Relaxed point defects in NaSiSe2 (P2/c)

Each is one defect in a periodic cell, named by the atoms that it adds and removes. Nearby atoms may have rearranged, and its site needn't be the most stable one. Unless it was free, the lattice is the bulk crystal's, which may come from another functional.

Si in place of one Na atom (Na15Se32Si17, charge +3), relaxed in r2SCAN+rVV10:
64
Lattice="8.9544 -7.9511 -0.0135 -8.9544 -7.9511 0.0135 6.3134 0 -11.386" pbc="T T T"
Se -0.387 -9.686 -11.364
Se 13.03 -6.072 -11.393
Na 1.812 -11.813 -11.338
Se 4.034 -6.298 -11.327
Se 4.225 -1.905 -11.266
Si -1.551 -7.72 -10.858
Se 4.451 -10.002 -10.786
Si 7.583 -7.796 -10.793
Si 3.736 -14.164 -9.117
Si 3.682 -6.267 -9.027
Se 11.296 -7.955 -8.562
Na 0.339 -5.954 -8.575
Se 2.658 -4.335 -8.636
Se 2.827 -12.068 -8.536
Se 6.626 -12.073 -8.527
Si 4.724 -10.668 -8.528
Se 2.338 -8.162 -8.53
Se 7.148 -8.141 -8.521
Se -1.85 -7.968 -8.508
Na 9.121 -5.909 -8.497
Na 4.713 -2.217 -8.538
Se 6.79 -4.316 -8.405
Si 5.789 -6.261 -8.024
Si 5.723 -14.167 -7.945
Se 5.024 -10.002 -6.275
Si 1.889 -7.811 -6.259
Si 11.011 -7.714 -6.209
Se 5.236 -1.899 -5.811
Se 0.91 -13.869 -5.655
Na 7.666 -11.789 -5.747
Se 9.851 -9.683 -5.703
Se 5.434 -6.302 -5.723
Se -3.561 -6.074 -5.668
Na 3.108 -3.973 -5.667
Na 7.502 -3.939 -5.657
Se 0.78 -9.77 -5.641
Se 0.852 -5.988 -5.621
Na 2.994 -11.972 -5.534
Si 4.011 -8.064 -5.365
Si -4.802 -8.044 -5.179
Si 0.539 -1.732 -3.374
Si 0.516 -9.775 -3.317
Na -2.965 -9.905 -3.006
Se 3.929 -7.929 -3.039
Se -0.538 -3.645 -3.008
Se -0.618 -11.64 -2.888
Se -5.098 -7.758 -2.867
Na 1.571 -13.718 -2.838
Se 3.758 -11.65 -2.769
Se 8.245 -7.763 -2.814
Na 1.585 -5.751 -2.843
Na 6.115 -9.925 -2.68
Se 3.691 -3.639 -2.683
Se -0.763 -7.919 -2.621
Si 2.638 -9.776 -2.344
Si 2.611 -1.729 -2.307
Si 7.95 -8.048 -0.505
Si -0.853 -8.057 -0.297
Na 0.162 -11.967 -0.133
Se 2.295 -5.97 -0.054
Se 2.238 -13.874 -0.022
Se 2.377 -9.76 -0.018
Na 0.044 -3.971 -0.004
Na -4.357 -3.933 0.005

Si in place of one Na atom (Na15Se32Si17, charge -1), relaxed in r2SCAN+rVV10:
64
Lattice="8.9544 -7.9511 -0.0135 -8.9544 -7.9511 0.0135 6.3134 0 -11.386" pbc="T T T"
Na 10.936 -11.765 -11.389
Na 1.9 -11.942 -11.313
Se 4.319 -9.945 -11.276
Se -0.364 -9.695 -11.28
Se 13.091 -9.576 -11.248
Na 6.246 -3.857 -11.246
Si -1.544 -7.698 -10.864
Si 7.434 -7.729 -10.846
Si 3.368 -14.133 -9.47
Si 3.734 -6.215 -9.082
Se 2.729 -4.275 -8.688
Se 2.915 -11.899 -8.621
Se -1.962 -7.909 -8.571
Na 9.423 -6.092 -8.562
Si 4.791 -10.321 -8.5
Se 2.41 -8.086 -8.538
Se 7.152 -8.048 -8.546
Na 0.244 -5.805 -8.53
Na 4.731 -2.067 -8.462
Se 6.581 -12.118 -8.377
Se 6.893 -4.276 -8.373
Se 11.027 -8.712 -8.328
Si 5.401 -14.112 -8.193
Si 5.823 -6.194 -8.035
Si 10.903 -8.102 -6.225
Si 2.08 -7.794 -6.242
Se 5.152 -14.168 -5.83
Se 5.21 -9.984 -5.759
Na 3.04 -11.998 -5.688
Se 0.856 -9.718 -5.715
Se 5.403 -6.201 -5.732
Se 9.961 -6.136 -5.697
Se 1.028 -5.943 -5.66
Na 7.699 -4.183 -5.654
Na 3.178 -3.936 -5.711
Se 5.358 -2 -5.693
Na -1.496 -4.247 -5.496
Se 0.768 -2.03 -5.473
Si -4.888 -8.222 -5.192
Si 4.159 -8.106 -5.221
Si 0.559 -9.693 -3.407
Si 0.469 -1.906 -3.217
Se -0.473 -11.601 -2.96
Na 1.591 -13.737 -2.855
Se -5.158 -7.86 -2.863
Se 3.875 -7.769 -2.913
Se 8.29 -7.846 -2.879
Na -2.906 -9.964 -2.821
Na 6.059 -9.845 -2.756
Se -0.705 -7.804 -2.807
Na 1.535 -5.724 -2.841
Se 3.707 -11.592 -2.71
Se -0.673 -3.769 -2.731
Se 3.679 -3.704 -2.645
Si 2.634 -9.68 -2.338
Si 2.575 -1.817 -2.221
Si 7.971 -7.854 -0.573
Si -0.958 -8.083 -0.48
Se -1.858 -13.707 -0.293
Se 2.147 -5.882 -0.056
Na 0.293 -11.804 -0.004
Se 2.368 -9.638 -0.024
Se -2.24 -6.192 0
Se -6.633 -5.933 -0.02

Si in place of one Na atom (Na15Se32Si17, charge -3), loosely relaxed in r2SCAN+rVV10:
64
Lattice="8.9544 -7.9511 -0.0135 -8.9544 -7.9511 0.0135 6.3134 0 -11.386" pbc="T T T"
Se 4.207 -9.854 -11.355
Se 8.502 -6.042 -11.366
Na 1.678 -4.402 -11.363
Na 6.442 -3.963 -11.369
Na 6.388 -11.949 -11.332
Na 1.662 -11.471 -11.245
Se 8.593 -9.749 -11.156
Si 7.332 -7.811 -10.764
Se -0.588 -10.113 -10.264
Si 3.928 -14.245 -9.167
Si 3.585 -6.055 -9.171
Se 2.162 -7.777 -9.03
Se 2.741 -12.408 -8.827
Se 2.738 -4.046 -8.714
Se 11.558 -8.158 -8.606
Na 5.123 -2.079 -8.642
Se 6.861 -8.158 -8.49
Na 9.212 -5.944 -8.546
Se 6.719 -11.99 -8.377
Na 4.333 -10.024 -8.442
Si 0.289 -6.282 -8.442
Se 6.74 -4.45 -8.263
Se -1.639 -7.783 -8.037
Si 5.896 -14.01 -7.921
Si 5.549 -6.282 -7.92
Se 1.116 -10.123 -6.822
Si 11.09 -7.806 -6.332
Se 9.824 -9.743 -5.949
Na -1.162 -11.423 -5.836
Na 3.074 -3.975 -5.76
Se 5.211 -13.898 -5.655
Na 3.042 -11.925 -5.72
Se 5.24 -9.966 -5.697
Se 0.958 -6.34 -5.74
Se 9.922 -6.036 -5.732
Na -1.184 -4.339 -5.726
Se 5.251 -1.903 -5.735
Se 5.03 -6.294 -5.646
Si 1.594 -8.521 -5.383
Si -4.763 -7.988 -5.215
Si 3.95 -8.303 -5.008
Si 0.522 -1.652 -3.645
Si 0.7 -9.361 -3.322
Se -0.385 -11.331 -3.137
Se -0.413 -3.613 -3.094
Se 8.089 -7.819 -3.037
Se -5.087 -7.589 -2.96
Na 1.472 -13.641 -2.854
Na 6.055 -10.058 -2.851
Na -2.902 -9.852 -2.842
Na 1.679 -5.692 -2.849
Se 4.006 -7.807 -2.679
Se -0.709 -7.587 -2.73
Se 3.572 -11.557 -2.619
Se 3.539 -3.38 -2.578
Si 2.453 -1.407 -2.38
Si 2.63 -9.605 -2.06
Si 8.161 -8.313 -0.705
Si -1.034 -7.994 -0.473
Si -7.39 -8.501 -0.31
Se 7.068 -6.311 -0.07
Se -6.794 -6.32 0.007
Se -2.042 -5.945 -0.048
Se -2.082 -2.028 0

Si in place of one Na atom (Na15Se32Si17, charge +2, atomic moments summing to 0.6 μB), loosely relaxed in r2SCAN+rVV10:
64
Lattice="8.9544 -7.9511 -0.0135 -8.9544 -7.9511 0.0135 6.3134 0 -11.386" pbc="T T T"
Se -0.405 -9.697 -11.351
Se 4.053 -6.265 -11.356
Se 13.018 -6.079 -11.391
Na 6.324 -3.988 -11.382
Na 1.805 -11.834 -11.338
Se 4.201 -1.92 -11.282
Se 4.363 -10.017 -11.075
Si -1.576 -7.728 -10.854
Si 7.462 -7.836 -10.84
Si 3.727 -14.079 -9.095
Si 3.699 -6.257 -9.058
Se 2.652 -4.339 -8.661
Se 2.817 -12.016 -8.584
Se 7.006 -8.213 -8.554
Na 0.291 -5.924 -8.567
Se 6.649 -12.019 -8.477
Si 4.736 -10.367 -8.53
Se 2.458 -8.208 -8.508
Se -1.882 -7.951 -8.512
Se 11.346 -7.951 -8.546
Na 9.176 -5.925 -8.498
Na 4.735 -2.194 -8.532
Se 6.819 -4.342 -8.391
Si 5.735 -14.08 -7.965
Si 5.769 -6.26 -8.002
Si 2.003 -7.836 -6.223
Si 11.039 -7.731 -6.204
Se 5.1 -10.024 -5.988
Se 5.26 -1.92 -5.779
Na 7.659 -11.852 -5.721
Se 0.818 -9.771 -5.67
Se 9.864 -9.697 -5.708
Se 5.42 -6.274 -5.703
Se -3.557 -6.076 -5.669
Se 0.936 -6.001 -5.655
Na 3.139 -3.989 -5.667
Na 7.532 -3.952 -5.659
Se 0.935 -13.89 -5.64
Na 3.018 -11.965 -5.581
Si 4.098 -8.119 -5.252
Si -4.773 -8.052 -5.172
Si 0.525 -9.762 -3.353
Si 0.544 -1.734 -3.38
Se -0.52 -3.651 -2.997
Se -0.581 -11.644 -2.925
Na -2.942 -9.934 -2.916
Se 3.9 -7.88 -2.935
Se -5.087 -7.773 -2.859
Na 1.574 -13.719 -2.838
Na 6.098 -9.944 -2.754
Se 8.24 -7.774 -2.813
Na 1.578 -5.765 -2.84
Se 3.728 -11.649 -2.749
Se -0.746 -7.874 -2.743
Se 3.673 -3.648 -2.676
Si 2.625 -9.764 -2.326
Si 2.606 -1.732 -2.293
Si 7.924 -8.053 -0.501
Si -0.945 -8.114 -0.426
Na 0.123 -11.968 -0.094
Se 2.212 -13.887 -0.034
Se 2.325 -9.776 -0.009
Se 2.22 -6.004 -0.021
Na -4.392 -3.958 -0.003

Si in place of one Na atom (Na15Se32Si17, charge -2, atomic moments summing to 0.6 μB), loosely relaxed in r2SCAN+rVV10:
64
Lattice="8.9544 -7.9511 -0.0135 -8.9544 -7.9511 0.0135 6.3134 0 -11.386" pbc="T T T"
Na 6.481 -11.931 -11.327
Na 1.791 -11.489 -11.291
Se 4.3 -9.838 -11.34
Se 8.53 -5.979 -11.35
Na 6.418 -3.95 -11.337
Se 8.635 -9.707 -11.151
Se -0.347 -6.387 -11.2
Si 7.381 -7.76 -10.757
Se -0.497 -10.19 -10.266
Si 3.501 -6.185 -9.203
Si 3.98 -14.211 -9.135
Se 2.15 -7.984 -9.002
Se 2.856 -12.329 -8.81
Se 2.387 -4.297 -8.719
Se 11.52 -8.077 -8.624
Na 4.91 -2.075 -8.623
Na 4.637 -10.091 -8.479
Se 6.904 -8.074 -8.476
Si 0.3 -6.527 -8.492
Na 9.211 -5.713 -8.545
Se 7.024 -12.191 -8.369
Se 6.607 -4.381 -8.279
Se -1.623 -7.944 -8.051
Si 5.486 -6.262 -7.955
Si 5.968 -14.106 -7.89
Se 0.961 -10.188 -6.813
Si 11.045 -7.759 -6.343
Se 9.794 -9.709 -5.952
Se 0.865 -6.397 -5.899
Na 3.015 -11.882 -5.76
Na -1.307 -11.506 -5.765
Na 3.016 -3.955 -5.759
Se 5.171 -1.875 -5.756
Se 5.217 -13.887 -5.663
Se 5.232 -9.951 -5.701
Se 4.963 -6.285 -5.69
Se 9.889 -5.986 -5.737
Na -1.248 -4.304 -5.616
Si 1.529 -8.576 -5.427
Si -4.813 -7.948 -5.216
Si 3.894 -8.3 -5.06
Si 0.549 -1.626 -3.634
Si 0.674 -9.348 -3.328
Se -0.419 -11.306 -3.101
Se -0.383 -3.583 -3.061
Se 8.12 -7.802 -2.991
Se -5.102 -7.547 -2.958
Na 1.455 -13.612 -2.851
Na 6.052 -10.018 -2.855
Na -2.897 -9.761 -2.847
Na 1.72 -5.639 -2.823
Se 3.536 -11.528 -2.661
Se 3.981 -7.794 -2.729
Se -0.688 -7.546 -2.728
Se 3.581 -3.35 -2.6
Si 2.481 -1.392 -2.37
Si 2.607 -9.577 -2.069
Si 8.207 -8.297 -0.657
Si -0.981 -7.96 -0.471
Si -7.335 -8.555 -0.262
Na -4.55 -4.332 -0.108
Se -1.82 -14.234 -0.017
Se -2.074 -5.955 -0.041
Se -2.091 -1.996 0.002

Si in place of one Se atom (Na16Se31Si17, charge +2), loosely relaxed in r2SCAN+rVV10:
64
Lattice="8.9544 -7.9511 -0.0135 -8.9544 -7.9511 0.0135 6.3134 0 -11.386" pbc="T T T"
Na 10.773 -11.888 -11.366
Na 1.998 -11.963 -11.342
Se -0.05 -9.555 -11.346
Na 6.362 -3.893 -11.338
Se 4.099 -1.939 -11.295
Se 4.319 -14.112 -11.114
Se 7.984 -13.713 -10.903
Si 7.399 -7.659 -10.903
Si -1.576 -7.976 -10.709
Si 6.038 -12.885 -9.661
Si 3.687 -6.166 -9.097
Si 3.528 -14.514 -8.891
Se 2.859 -12.408 -8.574
Na 4.82 -10.074 -8.64
Se 7.031 -8.028 -8.615
Se 2.508 -4.33 -8.649
Se -1.88 -8.449 -8.462
Se 10.99 -8.24 -8.513
Se 2.505 -8.13 -8.525
Na 9.156 -5.791 -8.496
Na 4.528 -2.279 -8.508
Se 6.755 -4.199 -8.424
Na 0.328 -6.228 -8.333
Si 5.664 -14.612 -8.023
Si 5.758 -6.145 -8.025
Si 2.197 -7.804 -6.211
Si 10.96 -7.776 -6.187
Na -1.364 -11.786 -5.759
Se 5.327 -10.019 -5.802
Se -3.42 -6.149 -5.766
Se 5.228 -1.896 -5.777
Se 0.963 -9.718 -5.715
Se 5.504 -6.196 -5.716
Na 3.215 -4.009 -5.653
Se 0.923 -13.913 -5.586
Na 3.134 -11.956 -5.621
Se 9.907 -9.767 -5.578
Se 1.083 -5.996 -5.587
Na -1.267 -3.911 -5.57
Si 4.302 -8.133 -5.238
Si -4.79 -8.008 -5.212
Si 0.576 -9.624 -3.428
Si 0.602 -1.765 -3.274
Se -0.538 -11.537 -3.095
Na 6.069 -10.007 -2.853
Na -2.859 -9.79 -2.891
Se 3.992 -7.812 -2.93
Se -5.097 -7.689 -2.897
Se -0.649 -7.689 -2.867
Se -0.461 -3.669 -2.867
Na 1.538 -13.646 -2.779
Na 1.708 -5.703 -2.813
Se 3.642 -11.636 -2.666
Se 8.32 -7.78 -2.74
Se 3.807 -3.603 -2.686
Si 2.664 -9.653 -2.351
Si 2.72 -1.711 -2.309
Si -1.014 -7.952 -0.558
Na 0.138 -11.174 -0.467
Si 7.992 -8.195 -0.481
Se -2.208 -9.723 -0.004
Se 2.411 -9.538 -0.029
Se -2.221 -6.025 -0.009
Se 2.21 -5.837 -0.03

Si in place of one Se atom (Na16Se31Si17, charge +4), loosely relaxed in r2SCAN+rVV10:
64
Lattice="8.9544 -7.9511 -0.0135 -8.9544 -7.9511 0.0135 6.3134 0 -11.386" pbc="T T T"
Na 10.562 -11.988 -11.359
Se -0.098 -9.588 -11.351
Se 8.588 -5.814 -11.359
Na 2.043 -11.956 -11.317
Na 6.416 -3.892 -11.34
Se 4.033 -2.121 -11.302
Se 13.172 -6.262 -11.165
Se 4.051 -5.941 -11.225
Se 7.891 -13.816 -11.024
Si -1.7 -8.072 -10.785
Si 7.452 -7.617 -10.842
Si 5.98 -12.967 -9.764
Si 3.818 -6.451 -9.004
Si 3.476 -14.525 -8.903
Na 5.006 -10.23 -8.683
Se 2.864 -12.4 -8.587
Se 2.617 -8.391 -8.567
Se 7.152 -8.076 -8.556
Na 0.217 -6.768 -8.636
Se -2.029 -8.53 -8.531
Se 10.943 -8.248 -8.512
Na 9.16 -5.714 -8.489
Na 4.423 -2.214 -8.451
Se 6.631 -4.236 -8.402
Se 2.448 -4.691 -8.241
Si 5.611 -14.617 -8.052
Si 5.861 -6.253 -7.919
Si 2.372 -7.893 -6.316
Se 1.429 -5.706 -6.268
Si 10.94 -7.766 -6.193
Na -1.341 -11.751 -5.794
Se 5.246 -10.088 -5.784
Se -3.626 -9.703 -5.76
Se -3.433 -6.068 -5.811
Se 0.723 -9.338 -5.693
Na 3 -11.975 -5.638
Na 7.633 -11.711 -5.645
Se 5.609 -6.247 -5.622
Se 9.774 -5.998 -5.609
Se 1.038 -1.861 -5.563
Na 3.562 -3.859 -5.381
Si 4.393 -8.157 -5.168
Si -4.797 -7.921 -5.212
Si 0.533 -9.488 -3.369
Si 0.596 -1.829 -3.285
Se -0.598 -11.393 -3.139
Na -2.878 -9.628 -2.888
Se 3.992 -7.803 -2.905
Se -5.165 -7.626 -2.896
Se -0.402 -3.789 -2.943
Na 1.377 -13.66 -2.802
Na 6.043 -10.2 -2.838
Se 8.194 -7.918 -2.777
Se -0.627 -7.519 -2.809
Se 3.518 -11.642 -2.681
Na 1.821 -5.641 -2.748
Se 3.88 -3.55 -2.617
Si 2.634 -9.629 -2.341
Si 2.71 -1.685 -2.308
Na 0.102 -11.162 -0.492
Si 7.857 -8.319 -0.514
Si -0.97 -7.845 -0.501
Se -2.186 -9.608 -0.011
Se 2.374 -9.533 -0.024

Si in place of one Se atom (Na16Se31Si17, charge -2), relaxed in r2SCAN+rVV10:
64
Lattice="8.9544 -7.9511 -0.0135 -8.9544 -7.9511 0.0135 6.3134 0 -11.386" pbc="T T T"
Se 8.551 -9.75 -11.379
Se 13.031 -6.174 -11.39
Na 6.303 -12.004 -11.342
Se 4.164 -9.938 -11.343
Se 4.155 -1.976 -11.334
Si 7.334 -7.814 -10.873
Si -1.604 -7.839 -10.824
Si 3.699 -6.187 -9.077
Si 3.82 -14.099 -8.987
Se 2.627 -12.21 -8.701
Se 2.629 -4.282 -8.684
Se -1.908 -8.095 -8.562
Se 6.996 -8.11 -8.563
Se 6.856 -12.176 -8.465
Na 4.74 -10.205 -8.537
Se 2.461 -8.103 -8.51
Se 11.463 -8.058 -8.478
Na 0.188 -5.956 -8.528
Na 9.271 -5.996 -8.526
Na 4.774 -2.129 -8.528
Se 6.861 -4.294 -8.448
Si 5.773 -6.176 -8.011
Si 5.789 -14.064 -7.724
Si 2.124 -7.798 -6.199
Si 11.178 -7.79 -6.15
Na 3.256 -12.081 -5.737
Na 7.604 -11.908 -5.749
Na -1.348 -11.835 -5.714
Se 5.289 -9.911 -5.742
Se 0.95 -9.762 -5.682
Se 9.83 -9.733 -5.699
Se 5.397 -6.125 -5.707
Na 3.097 -3.933 -5.696
Se 5.242 -2.043 -5.742
Se 0.989 -13.957 -5.635
Se 1.022 -5.989 -5.642
Si -3.387 -6.059 -5.455
Si 4.211 -8.089 -5.189
Si -4.584 -7.977 -5.184
Si 0.548 -9.722 -3.384
Si 0.55 -1.805 -3.394
Se -0.511 -11.632 -2.977
Se -0.542 -3.706 -2.992
Na 1.629 -13.762 -2.878
Na -2.938 -9.973 -2.895
Na 6.065 -9.972 -2.864
Se 3.859 -7.796 -2.874
Se -5.08 -7.879 -2.819
Se -0.729 -7.82 -2.835
Se 8.247 -7.833 -2.839
Na 1.544 -5.768 -2.848
Se 3.677 -11.611 -2.716
Se 3.659 -3.745 -2.716
Si 2.61 -9.714 -2.298
Si 2.621 -1.799 -2.325
Si -1.055 -8.122 -0.525
Si 7.917 -8.103 -0.524
Se 2.148 -13.981 -0.082
Se 2.119 -6 -0.062
Se -6.734 -9.796 -0.011
Se -2.252 -6.167 0
Na -4.51 -4.012 0.005
Na -0.009 -3.959 -0.033
Na 4.483 -4.011 -0.018

Si in place of one Se atom (Na16Se31Si17, charge -4), loosely relaxed in r2SCAN+rVV10:
64
Lattice="8.9544 -7.9511 -0.0135 -8.9544 -7.9511 0.0135 6.3134 0 -11.386" pbc="T T T"
Na 6.293 -11.952 -11.352
Se 8.472 -1.921 -11.381
Se 4.229 -9.931 -11.34
Se 4.118 -6.221 -11.298
Si -1.558 -7.859 -10.922
Si 7.509 -7.74 -10.607
Si 3.634 -14.325 -9.298
Si 3.703 -6.203 -9.012
Se 2.577 -12.412 -8.811
Se -1.884 -8.27 -8.679
Se 2.635 -4.246 -8.741
Se 11.302 -8.203 -8.606
Na 9.148 -6.209 -8.569
Na 4.817 -2.303 -8.574
Na 4.475 -10.246 -8.545
Se 2.332 -8.04 -8.488
Na 0.167 -5.902 -8.533
Se 6.844 -4.543 -8.418
Se 6.559 -12.498 -8.332
Si 5.582 -14.509 -8.061
Si 5.659 -6.322 -7.717
Se 6.557 -8.447 -7.645
Si 2.104 -7.687 -6.153
Si 11.378 -7.638 -6.237
Si -4.144 -7.471 -5.949
Na 3.45 -11.949 -5.789
Na -1.33 -11.783 -5.768
Si 5.527 -9.695 -5.8
Se -3.492 -9.65 -5.831
Se 1.164 -13.834 -5.69
Na 7.435 -12.026 -5.692
Se 0.908 -9.661 -5.675
Se 10.1 -9.582 -5.697
Se 0.941 -5.85 -5.708
Na 3.151 -3.744 -5.715
Se 5.146 -5.849 -5.513
Si 4.207 -8.016 -5.139
Se -3.426 -5.86 -4.621
Si 0.54 -9.7 -3.371
Si 0.64 -1.779 -3.402
Se -0.542 -11.62 -3.022
Se -0.541 -3.627 -3.05
Na 1.776 -13.703 -2.893
Se 3.76 -11.493 -2.864
Na 6.106 -9.766 -2.913
Na -2.978 -9.721 -2.903
Se 8.348 -7.783 -2.905
Na 1.536 -5.685 -2.95
Se -5.21 -7.879 -2.79
Se -0.674 -7.802 -2.766
Se 3.718 -7.722 -2.836
Se 3.733 -3.683 -2.797
Si 2.592 -9.68 -2.296
Si 2.669 -1.762 -2.3
Si 7.97 -8.11 -0.629
Si -0.834 -8.132 -0.395
Se 6.648 -6.236 -0.225
Se 2.169 -5.946 -0.249
Na -4.44 -4.025 -0.13
Na 4.388 -4.046 -0.095
Se 2.126 -13.921 -0.024
Se 2.276 -9.786 -0.027
Na -0.002 -4.087 -0.039
Se -2.079 -1.981 -0.003

Si in place of one Se atom (Na16Se31Si17, charge +3, atomic moments summing to 0.6 μB), loosely relaxed in r2SCAN+rVV10:
64
Lattice="8.9544 -7.9511 -0.0135 -8.9544 -7.9511 0.0135 6.3134 0 -11.386" pbc="T T T"
Se -0.078 -9.581 -11.355
Na 2.036 -11.965 -11.34
Na 10.625 -11.971 -11.297
Se 4.077 -5.957 -11.309
Na 6.407 -3.891 -11.336
Se 4.061 -2.059 -11.313
Se 4.255 -14.184 -11.143
Se 7.927 -13.779 -10.975
Si 7.431 -7.626 -10.888
Si -1.646 -8.038 -10.753
Si 5.997 -12.941 -9.733
Si 3.729 -6.283 -9.039
Si 3.483 -14.52 -8.905
Na 4.907 -10.159 -8.668
Se 2.847 -12.403 -8.59
Se 7.074 -8.041 -8.606
Se -1.974 -8.499 -8.503
Se 2.566 -8.263 -8.544
Se 10.945 -8.243 -8.519
Na 0.235 -6.525 -8.454
Na 9.143 -5.747 -8.506
Na 4.43 -2.284 -8.484
Se 2.437 -4.507 -8.444
Se 6.685 -4.211 -8.405
Si 5.618 -14.62 -8.048
Si 5.794 -6.194 -7.97
Si 2.307 -7.87 -6.253
Si 10.933 -7.773 -6.197
Na -1.365 -11.772 -5.765
Se 5.305 -10.085 -5.792
Se -3.675 -9.759 -5.779
Se -3.446 -6.102 -5.8
Se 1.279 -5.881 -5.847
Se 0.888 -9.6 -5.692
Se 5.578 -6.244 -5.661
Na 3.051 -11.958 -5.626
Na 7.673 -11.821 -5.623
Se 9.946 -9.798 -5.582
Se 9.808 -5.981 -5.615
Na 3.446 -3.936 -5.497
Si 4.371 -8.173 -5.201
Si -4.809 -7.96 -5.222
Si 0.562 -9.571 -3.39
Si 0.595 -1.808 -3.284
Se -0.586 -11.465 -3.098
Na 6.047 -10.158 -2.853
Na -2.87 -9.68 -2.917
Se 4.009 -7.832 -2.914
Se -5.143 -7.655 -2.906
Se -0.619 -7.599 -2.862
Se -0.421 -3.748 -2.905
Na 1.428 -13.669 -2.805
Se 8.237 -7.871 -2.764
Na 1.787 -5.676 -2.832
Se 3.86 -3.569 -2.659
Se 3.561 -11.664 -2.643
Si 2.654 -9.653 -2.329
Si 2.712 -1.701 -2.316
Na 0.119 -11.144 -0.464
Si 7.915 -8.28 -0.502
Si -0.989 -7.868 -0.54
Se -2.208 -9.63 -0.03
Se 2.401 -9.528 -0.011
Se 2.25 -5.819 -0.025

Si in place of one Se atom (Na16Se31Si17, charge +1, atomic moments summing to 0.3 μB), relaxed in r2SCAN+rVV10:
64
Lattice="8.9544 -7.9511 -0.0135 -8.9544 -7.9511 0.0135 6.3134 0 -11.386" pbc="T T T"
Se 4.075 -6.052 -11.364
Se 4.185 -2.039 -11.364
Na 1.856 -11.944 -11.345
Na 10.744 -11.832 -11.312
Se 4.025 -9.741 -11.34
Si 7.35 -7.758 -10.874
Se 8.024 -13.615 -10.796
Si -1.735 -7.859 -10.733
Si 3.698 -14.229 -9.095
Si 3.706 -6.18 -9.06
Si 6.991 -12.487 -8.918
Se 2.783 -12.243 -8.657
Na 4.849 -10.115 -8.597
Se 7.049 -8.062 -8.57
Se 11.265 -8.091 -8.569
Se 2.517 -4.356 -8.605
Se -2.02 -8.392 -8.512
Se 2.561 -8.166 -8.475
Na 9.217 -5.836 -8.543
Na 4.539 -2.272 -8.535
Se 6.788 -4.228 -8.425
Na 0.362 -6.347 -8.253
Si 5.799 -14.341 -8.076
Si 5.782 -6.166 -8.002
Si 11.045 -7.725 -6.26
Si 2.228 -7.842 -6.162
Na -1.348 -11.814 -5.754
Se 5.374 -10.018 -5.756
Se -3.451 -6.109 -5.773
Na -1.134 -3.881 -5.827
Se 5.259 -1.889 -5.759
Na 3.169 -11.939 -5.682
Se 0.953 -9.738 -5.695
Se 9.931 -9.7 -5.678
Se 5.489 -6.2 -5.685
Se 0.973 -13.881 -5.644
Na 3.211 -3.98 -5.646
Se 1.126 -6.033 -5.538
Si 4.317 -8.164 -5.172
Si -4.763 -7.988 -5.224
Si 0.554 -9.664 -3.403
Si 0.576 -1.736 -3.372
Se -0.579 -11.559 -3.065
Se -0.432 -3.681 -3.016
Na 6.069 -10.112 -2.864
Na -2.894 -9.816 -2.87
Se 3.981 -7.881 -2.856
Se -5.097 -7.664 -2.907
Na 1.493 -13.647 -2.837
Se 8.255 -7.787 -2.819
Se -0.666 -7.73 -2.828
Na 1.71 -5.749 -2.803
Se 3.621 -11.691 -2.66
Se 3.734 -3.572 -2.669
Si 2.62 -9.726 -2.317
Si 2.663 -1.654 -2.342
Si 7.843 -8.128 -0.543
Si -1.059 -8.001 -0.522
Na -0.309 -11.674 -0.289
Se 2.174 -9.742 -0.026
Se -6.495 -9.434 -0.003
Se 6.626 -6.212 -0.042
Se 2.197 -5.97 -0.041
Na 0.095 -3.937 -0.01

Si in place of one Se atom (Na16Se31Si17, charge -3, atomic moments summing to 0.3 μB), loosely relaxed in r2SCAN+rVV10:
64
Lattice="8.9544 -7.9511 -0.0135 -8.9544 -7.9511 0.0135 6.3134 0 -11.386" pbc="T T T"
Na 6.284 -11.965 -11.383
Se 4.235 -1.988 -11.362
Se 8.459 -1.925 -11.373
Se 4.112 -6.219 -11.331
Si -1.562 -7.854 -10.929
Si 7.439 -7.756 -10.632
Si 3.637 -14.316 -9.29
Si 3.731 -6.22 -9.045
Se 2.6 -12.39 -8.782
Se -1.889 -8.257 -8.682
Se 2.654 -4.282 -8.729
Na 4.56 -10.281 -8.646
Se 11.292 -8.19 -8.612
Na 9.173 -6.175 -8.598
Na 4.803 -2.29 -8.562
Se 2.387 -8.077 -8.495
Na 0.165 -5.903 -8.548
Se 6.862 -4.531 -8.406
Se 6.559 -12.479 -8.323
Si 5.582 -14.502 -8.051
Si 5.685 -6.31 -7.737
Se 6.614 -8.454 -7.565
Si 2.086 -7.706 -6.186
Si 11.36 -7.639 -6.248
Si -4.16 -7.466 -5.943
Na 3.431 -12.04 -5.767
Na -1.305 -11.725 -5.778
Se -3.491 -9.638 -5.831
Si 5.548 -9.6 -5.78
Se 1.128 -13.851 -5.692
Se 0.989 -9.703 -5.672
Se 10.097 -9.589 -5.7
Se 0.957 -5.879 -5.709
Na -1.512 -4.147 -5.682
Na 3.154 -3.712 -5.697
Se 5.16 -5.816 -5.526
Si 4.159 -7.886 -5.105
Se -3.445 -5.858 -4.602
Si 0.548 -9.692 -3.367
Si 0.634 -1.777 -3.406
Se -0.562 -3.627 -3.08
Se -0.52 -11.617 -3.037
Na 1.768 -13.72 -2.898
Se 3.749 -11.479 -2.863
Na -2.997 -9.743 -2.928
Se 8.307 -7.8 -2.911
Na 1.517 -5.686 -2.931
Na 6.092 -9.825 -2.794
Se -5.207 -7.886 -2.772
Se -0.694 -7.8 -2.83
Se 3.764 -7.696 -2.807
Se 3.702 -3.696 -2.779
Si 2.594 -9.665 -2.277
Si 2.657 -1.76 -2.288
Si 7.955 -8.11 -0.621
Si -0.865 -8.133 -0.464
Se 6.636 -6.231 -0.217
Se 2.173 -5.982 -0.219
Na -4.44 -4.045 -0.126
Na 4.385 -4.03 -0.07
Se 2.119 -13.916 -0.029
Se -2.104 -9.93 -0.007
Se 2.271 -9.77 -0.01
Na 0.002 -4.085 -0.039
